Relaxed crystal structures

HgCdSeS (R3m), relaxed in HSE06+D3:
{"group": "R3m", "cell": {"a": 4.203, "c": 20.62}, "sites": [["Hg", "3a", 0, 0, 0], ["Cd", "3a", 0, 0, 0.4919], ["Se", "3a", 0, 0, 0.6193], ["S", "3a", 0, 0, 0.1224]]}

CuSiAsTe (R3m), no spin, relaxed in HSE06+D3:
{"group": "R3m", "cell": {"a": 3.954, "c": 19.828}, "sites": [["Cu", "3a", 0, 0, 0], ["Si", "3a", 0, 0, 0.497], ["As", "3a", 0, 0, 0.1172], ["Te", "3a", 0, 0, 0.6203]]}

CdAlAsSe (R3m), relaxed in HSE06+D3:
{"group": "R3m", "cell": {"a": 4.071, "c": 20.457}, "sites": [["Cd", "3a", 0, 0, 0], ["Al", "3a", 0, 0, 0.4937], ["As", "3a", 0, 0, 0.1257], ["Se", "3a", 0, 0, 0.6108]]}
